Relaxed point defects in HgSiZn2S5 (P1)

Each is one defect in a periodic cell, named by the atoms that it adds and removes. Nearby atoms may have rearranged, and its site needn't be the most stable one. Unless it was free, the lattice is the bulk crystal's, which may come from another functional.

P in place of one S atom (Hg6PS29Si6Zn12, charge -1), loosely relaxed in r2SCAN+rVV10:
54
Lattice="-3.2684 -7.4039 -5.8958 3.3496 -7.4304 5.882 -13.0346 0.0722 -0.1112" pbc="T T T"
S -9.811 -8.888 -3.913
S -3.299 -8.925 -3.851
S -13.164 -7.458 -3.113
S -6.607 -7.48 -3.051
Si -8.608 -7.911 -2.464
Si -2.139 -7.905 -2.402
S -11.915 -11.071 -2.104
S -9.746 -6.17 -2.076
S -5.391 -11.108 -2.023
S -3.215 -6.148 -1.959
Zn -7.607 -11.504 -1.295
Zn -5.408 -6.555 -1.281
Zn -12.015 -6.454 -1.332
Zn -9.838 -1.602 -1.308
Zn -1.094 -11.532 -1.222
Zn -3.303 -1.645 -1.246
S -8.45 -9.272 -0.785
P -12.733 -4.302 -0.796
S -6.325 -4.34 -0.782
S -1.945 -9.29 -0.722
Hg -8.964 -4.788 -0.153
Hg -6.682 -14.734 -0.089
Hg -11.076 -9.77 -0.123
Hg -4.532 -9.773 -0.079
Hg -2.021 -4.722 -0.067
Hg -0.215 -14.802 -0.035
S -11.882 -7.605 0.633
S -7.514 -12.572 0.695
S -5.352 -7.613 0.716
S -3.263 -2.712 0.729
S -9.674 -2.622 0.705
S -0.977 -12.611 0.762
Zn -11.861 -3.26 1.087
Zn -9.664 -13.178 1.155
Zn -3.129 -13.2 1.201
Zn -7.497 -8.213 1.151
Zn -0.999 -8.228 1.223
Zn -5.379 -3.327 1.162
S -10.836 -11.332 1.908
S -8.705 -6.391 1.926
S -4.331 -11.373 1.978
S -2.203 -6.418 2.02
S -1.142 -9.961 2.841
S -7.649 -9.894 2.766
S -5.527 -5.006 2.822
S 1.008 -5.033 2.903
Si -9.65 -10.358 3.396
Si -3.137 -10.395 3.433
Si -7.532 -5.434 3.405
Si -0.996 -5.468 3.468
S -10.799 -8.571 3.741
S -4.261 -8.634 3.829
S -7.356 -6.791 5.086
S -0.822 -6.825 5.157

P in place of one S atom (Hg6PS29Si6Zn12, charge +1), loosely relaxed in r2SCAN+rVV10:
54
Lattice="-3.2684 -7.4039 -5.8958 3.3496 -7.4304 5.882 -13.0346 0.0722 -0.1112" pbc="T T T"
S -9.754 -8.946 -3.959
S -3.441 -8.703 -3.747
S -13.125 -7.546 -3.191
S -6.557 -7.461 -3.03
Si -8.574 -7.922 -2.518
Si -2.085 -7.849 -2.343
S -11.933 -11.036 -2.165
S -9.711 -6.166 -2.194
S -5.382 -11.139 -1.987
S -3.04 -6.034 -1.829
Zn -11.91 -6.563 -1.437
Zn -7.616 -11.499 -1.296
Zn -5.305 -6.512 -1.285
Zn -1.072 -11.494 -1.17
Zn -3.306 -1.671 -1.25
P -12.453 -4.241 -0.913
S -8.454 -9.258 -0.833
S -1.933 -9.279 -0.709
S -6.314 -4.31 -0.749
Hg -11.066 -9.766 -0.168
Hg -8.712 -5.072 -0.163
Hg -4.551 -9.752 -0.065
Hg -6.696 -14.709 -0.011
S -10.703 -3.26 -0.03
Hg -1.89 -4.734 0.188
S -11.844 -7.581 0.595
S -7.54 -12.548 0.698
S -5.308 -7.571 0.715
S -0.962 -12.581 0.811
S -3.15 -2.685 0.751
Zn -7.478 -8.125 1.003
Zn -9.668 -13.179 1.161
Zn -0.945 -8.253 1.214
Zn -5.266 -3.356 1.19
Zn -3.119 -13.172 1.257
Zn 0.629 -3.32 1.672
S -10.876 -11.342 1.915
S -4.362 -11.356 1.993
S -8.736 -6.394 1.954
S -2.182 -6.475 2.072
S -7.669 -9.857 2.537
S -5.51 -5.04 2.824
S -1.189 -9.947 2.867
S 0.972 -5.11 2.999
Si -9.623 -10.284 3.252
Si -3.192 -10.372 3.448
Si -7.521 -5.4 3.4
Si -1.038 -5.539 3.596
S -10.807 -8.565 3.712
S -4.35 -8.652 3.951
Zn -6.623 -8.932 4.341
S -7.387 -6.789 5.076
S -0.834 -6.882 5.254
Hg 3.004 -7.31 5.764

P in place of one S atom (Hg6PS29Si6Zn12, atomic moments summing to 0.5 μB), loosely relaxed in r2SCAN+rVV10:
54
Lattice="-3.2684 -7.4039 -5.8958 3.3496 -7.4304 5.882 -13.0346 0.0722 -0.1112" pbc="T T T"
S -3.295 -8.909 -3.86
S -9.804 -8.81 -3.941
S -13.142 -7.433 -3.115
S -6.6 -7.47 -2.999
Si -8.625 -7.875 -2.464
Si -2.106 -7.932 -2.403
S -5.374 -11.108 -2.051
S -11.909 -11.029 -2.125
S -9.745 -6.11 -2.066
S -3.228 -6.171 -1.985
Zn -7.589 -11.489 -1.276
Zn -11.966 -6.515 -1.341
Zn -3.317 -1.626 -1.251
Zn -1.078 -11.53 -1.247
Zn -5.424 -6.557 -1.209
S -8.458 -9.248 -0.787
S -12.843 -4.284 -0.808
S -1.933 -9.293 -0.723
S -6.287 -4.308 -0.74
Hg -11.05 -9.753 -0.129
Hg -4.537 -9.828 -0.067
Hg -8.9 -4.802 -0.105
Hg -0.175 -14.767 -0.044
Hg -2.403 -4.861 -0.003
S -9.714 -2.606 0.613
S -0.958 -12.595 0.743
S -7.465 -12.536 0.724
S -11.845 -7.572 0.651
S -3.199 -2.68 0.75
S -5.341 -7.67 0.783
Zn -9.617 -13.142 1.14
Zn -11.851 -3.242 1.118
Zn -3.087 -13.242 1.2
Zn -0.943 -8.273 1.216
Zn -7.52 -8.229 1.16
Zn -5.353 -3.248 1.212
S -10.879 -11.357 1.924
S -8.693 -6.386 1.946
S -4.289 -11.424 1.971
S -2.179 -6.484 2.046
S -7.718 -9.952 2.759
S -1.071 -10.003 2.821
S -5.509 -4.974 2.827
S 1.017 -5.032 2.86
Si -9.703 -10.368 3.381
Si -3.072 -10.436 3.4
Si -7.516 -5.393 3.405
Si -0.975 -5.473 3.484
S -10.791 -8.588 3.77
P -4.326 -8.664 3.877
Zn -6.578 -8.974 4.492
S -7.36 -6.74 5.093
S -0.791 -6.827 5.159
Hg -3.506 -7.282 5.664
